Relaxed surfaces of NbGa3 (I4/mmm)

Miller indices refer to the conventional cell with roughly a = 3.8 Å, c = 8.7 Å. A slab's termination, or an adsorbate's site, needn't be the most stable one. Unless it was free, the lattice is the bulk crystal's, which may come from another functional.

A (112) slab with H added as an adsorbate (Ga12HNb4), relaxed in r2SCAN with the first 8 atoms held:
17
Lattice="5.1187 0 0 0 5.3613 0 0 0 21.6309" pbc="T T F"
Ga 0.015 2.681 5.805
Ga 2.543 1.284 6.134
Ga 2.543 4.077 6.134
Nb 5.063 0 6.259
Ga 1.115 1.356 8.404
Nb 3.704 2.681 8.366
Ga 1.115 4.005 8.404
Ga 3.626 0 8.456
Ga 4.873 1.32 10.732
Ga 2.383 2.684 10.659
Ga 4.926 4.022 10.666
Nb 2.314 0.011 10.82
Nb 1.008 2.777 12.878
Ga 3.575 4.009 12.896
Ga 3.496 1.448 13.101
Ga 0.819 0.088 13.33
H 1.459 3.956 14.302

A (112) slab with H added as an adsorbate (Ga12HNb4), relaxed in r2SCAN with the first 8 atoms held:
17
Lattice="5.1187 0 0 0 5.3613 0 0 0 21.6309" pbc="T T F"
Ga 0.015 2.681 5.805
Ga 2.543 1.284 6.134
Ga 2.543 4.077 6.134
Nb 5.063 0 6.259
Ga 1.115 1.356 8.404
Nb 3.704 2.681 8.366
Ga 1.115 4.005 8.404
Ga 3.626 0 8.456
Ga 4.908 1.318 10.719
Ga 2.41 2.681 10.672
Ga 4.908 4.044 10.719
Nb 2.318 0 10.784
Nb 0.985 2.681 12.899
Ga 3.513 1.399 12.996
Ga 3.513 3.962 12.996
Ga 0.831 0 13.388
H 1.167 2.681 14.688
